Relaxed surfaces of CdCrO4 (Cmcm)

Miller indices refer to the conventional cell with roughly a = 5.7 Å, b = 8.7 Å, c = 6.9 Å. A slab's termination, or an adsorbate's site, needn't be the most stable one. Unless it was free, the lattice is the bulk crystal's, which may come from another functional.

A (112) slab (8 Cd, 8 Cr and 32 O atoms), relaxed in r2SCAN:
48
Lattice="5.1934 0 0 -1.0153 11.7863 0 0 0 24.912" pbc="T T F"
O -0.014 1.701 7.145
O 3.603 3.953 7.181
O 3.869 7.143 7.615
O -0.251 9.629 7.698
Cr 4.784 3.122 7.935
O 0.882 4.11 8.081
Cd 2.43 5.581 8.219
Cd -0.872 11.63 8.155
Cr -0.439 8.19 8.497
O 1.053 7.491 8.841
O 2.334 11.27 9.126
O 4.257 2.712 9.422
O 3.978 8.496 9.881
O 1.02 0.258 10.213
O 2.746 5.675 10.462
Cr 1.552 11.473 10.535
Cd 2.042 7.818 10.858
O 1.851 3.196 10.964
Cd -0.018 2.032 11.313
O 1.486 10.028 11.362
O 3.326 0.742 11.486
Cr 2.647 4.441 11.602
O 0.231 7.089 12.01
O 4.169 3.948 12.087
O 3.113 8.116 12.825
O 1.858 4.975 12.902
Cr -0.558 7.623 13.31
O 3.956 11.322 13.426
O 0.603 2.036 13.55
Cd 2.107 10.032 13.599
O 0.238 8.868 13.948
Cd 0.047 4.246 14.054
Cr 0.537 0.591 14.377
O 4.536 6.389 14.45
O 2.084 0.02 14.699
O 3.304 3.568 15.031
O 3.026 9.352 15.49
O 4.949 0.794 15.786
O 1.036 4.573 16.071
Cr 2.528 3.874 16.415
Cd -0.34 6.483 16.693
Cd 2.961 0.435 16.757
O 1.207 7.954 16.831
Cr 2.499 8.942 16.977
O 2.34 2.435 17.214
O 3.413 4.922 17.297
O 3.679 8.111 17.731
O 2.103 10.363 17.767

A (112) slab (8 Cd, 8 Cr and 32 O atoms), relaxed in r2SCAN:
48
Lattice="5.1934 0 0 -1.0153 11.7863 0 0 0 26.3206" pbc="T T F"
O -0.921 10.727 7.012
O 2.173 11.608 8.318
O 3.811 3.142 8.446
Cr 3.723 11.084 8.439
O -0.412 5.668 8.456
Cd 2.223 1.681 8.995
O 0.407 0.511 9.129
Cd 4.146 7.558 9.173
Cr 4.672 4.234 9.293
O 3.818 9.659 9.442
O 1.004 3.615 9.627
O 2.143 6.963 9.957
O 3.926 4.541 10.694
O 2.708 1.741 11.214
O -0.062 7.808 11.199
Cr 1.519 7.32 11.418
O 0.89 10.983 11.414
Cd 2.025 3.85 11.69
Cd 4.16 9.833 11.678
O 2.344 8.513 12.109
Cr 2.663 0.387 12.196
O 1.561 5.965 12.389
O 3.203 11.676 12.56
O 0.199 3.085 12.757
O 1.891 0.751 13.563
O 3.064 3.947 13.761
O -0.488 9.657 13.932
Cr 4.62 3.449 14.124
O 3.923 7.109 14.211
Cd 2.107 5.79 14.643
Cd -0.952 11.773 14.631
O 0.184 4.639 14.906
Cr -0.446 8.302 14.903
O 4.574 2.095 15.107
O 1.136 7.815 15.122
O 2.341 11.081 15.627
O 4.124 8.66 16.363
O 1.085 0.221 16.694
O 2.449 5.964 16.878
Cr 1.595 11.389 17.027
Cd 2.121 8.064 17.147
O 1.682 3.325 17.191
Cd -0.134 2.155 17.326
O 3.472 0.694 17.875
Cr 2.544 4.539 17.881
O 1.485 9.954 17.864
O 4.094 4.015 18.002
O 1.995 4.896 19.309

A (011) slab (8 Cd, 8 Cr and 32 O atoms), relaxed in r2SCAN:
48
Lattice="5.6784 0 0 0 11.1413 0 0 0 24.9349" pbc="T T F"
O 0 5.083 7.087
O 1.329 2.112 7.254
O 4.349 2.112 7.254
O 0 10.885 7.347
Cr 0 1.346 7.817
Cd 2.839 3.195 8.394
Cd 0 9.139 8.521
Cr 0 5.418 8.616
O 0 7.057 8.833
O 1.395 4.748 9.3
O 4.284 4.748 9.3
O 0 1.461 9.443
O 2.839 7.645 9.981
O 1.471 9.945 10.018
O 4.207 9.945 10.018
O 2.839 1.853 10.225
Cr 2.839 9.155 10.559
Cd 2.839 5.565 10.881
Cd 0 0.172 11.195
Cr 2.839 2.088 11.821
O 2.839 3.669 12.134
O 2.839 9.166 12.17
O 1.468 1.381 12.477
O 4.21 1.381 12.477
O 1.371 6.366 12.458
O 4.308 6.366 12.458
O 0 4.078 12.801
O 0 9.722 12.765
Cr 0 5.659 13.114
Cd 2.839 7.575 13.739
Cd 0 2.182 14.054
Cr 0 9.733 14.376
O 0 5.894 14.71
O 1.368 8.943 14.917
O 4.31 8.943 14.917
O 0 0.102 14.954
O 2.839 6.286 15.492
O 1.445 2.998 15.635
O 4.234 2.998 15.635
O 2.839 0.69 16.102
Cr 2.839 2.329 16.319
Cd 2.839 9.749 16.414
Cd 0 4.552 16.541
Cr 2.839 6.401 17.118
O 2.839 8.003 17.587
O 1.51 5.634 17.681
O 4.168 5.634 17.681
O 2.839 2.664 17.848

A (010) slab (6 Cd, 6 Cr and 24 O atoms), relaxed in r2SCAN:
36
Lattice="5.6784 0 0 0 6.9633 0 0 0 27.3302" pbc="T T F"
O 0 0.44 7.266
O 0 3.042 7.266
Cr 0 1.741 8.159
O 1.432 1.741 9.128
O 4.246 1.741 9.128
Cd 2.839 0.044 9.436
Cd 2.839 3.437 9.436
O 1.407 5.223 9.529
O 4.271 5.223 9.529
Cr 0 5.223 10.466
O 0 3.906 11.394
O 0 6.539 11.394
O 2.839 0.41 11.674
O 2.839 3.072 11.674
Cr 2.839 1.741 12.579
O 1.453 1.741 13.522
O 4.225 1.741 13.522
Cd 0 0 13.665
Cd 0 3.482 13.665
O 1.453 5.223 13.808
O 4.225 5.223 13.808
Cr 2.839 5.223 14.751
O 2.839 3.891 15.656
O 2.839 6.554 15.656
O 0 0.424 15.937
O 0 3.057 15.937
Cr 0 1.741 16.864
O 1.407 1.741 17.801
O 4.271 1.741 17.801
Cd 2.839 3.526 17.894
Cd 2.839 6.919 17.894
O 1.432 5.223 18.202
O 4.246 5.223 18.202
Cr 0 5.223 19.171
O 0 3.922 20.064
O 0 6.523 20.064

A (111) slab (12 Cd, 12 Cr and 48 O atoms), relaxed in r2SCAN:
72
Lattice="8.6867 0 0 -2.4979 10.0819 0 0 0 26.1599" pbc="T T F"
O 3.985 8.853 7.244
O 5.318 3.733 7.312
Cd 5.58 10.041 8.078
O 7.771 2.04 8.217
O 2.904 4.249 8.204
O 1.562 9.223 8.306
O 6.627 6.893 8.355
Cr 4.427 3.753 8.605
Cr 3.08 8.771 8.623
O -1.346 9.365 9.03
O -0.227 4.39 9.239
Cd 1.586 5.605 9.242
O 3.135 7.226 9.238
O 4.386 2.16 9.278
Cd 2.805 0.69 9.381
Cr -0.238 2.796 9.518
Cr -1.376 7.695 9.515
O 1.282 2.265 9.72
O 5.089 4.758 9.719
O 3.778 9.789 9.717
O 0.151 7.222 9.757
O 7.591 2.454 10.916
O 6.412 7.515 10.918
Cd 5.57 1.46 11.037
Cd 4.41 6.365 11.021
O 2.4 5.279 11.334
O 3.657 0.248 11.426
O 3.614 8.114 12.222
O 1.159 0.533 12.326
O 4.76 3.145 12.298
O -0.069 5.607 12.327
Cr 1.433 5.132 12.688
Cr 2.659 0.114 12.763
O 6.655 0.578 12.861
O 5.416 5.653 12.959
Cd -0.326 2.071 13.069
Cd -1.551 7.119 13.091
O 1.394 3.537 13.201
O 0.155 8.612 13.299
Cr 4.151 9.076 13.397
Cr 5.377 4.058 13.472
O 6.879 3.583 13.833
O 5.651 8.657 13.834
O 3.196 1.076 13.938
O 2.05 6.045 13.862
O 3.152 8.942 14.734
O 4.41 3.911 14.826
Cd 2.4 2.825 15.139
Cd 1.24 7.73 15.123
O 0.397 1.675 15.242
O -0.781 6.736 15.244
O 6.659 1.967 16.403
O 1.721 4.432 16.44
O 5.528 6.924 16.44
O 0.534 9.482 16.443
Cr 8.186 1.495 16.645
Cr 7.048 6.394 16.642
Cd 4.005 8.5 16.779
O 3.675 1.964 16.922
Cd 5.224 3.585 16.918
O 7.037 4.8 16.921
O 2.424 7.029 16.882
O 5.658 9.907 17.13
Cr 3.73 0.419 17.537
Cr 2.383 5.437 17.555
O 0.183 2.296 17.805
O -0.961 7.149 17.943
O 2.75 10.049 17.854
O 3.906 4.941 17.956
Cd -1.268 9.23 18.082
O 1.491 5.456 18.847
O 2.825 0.337 18.916
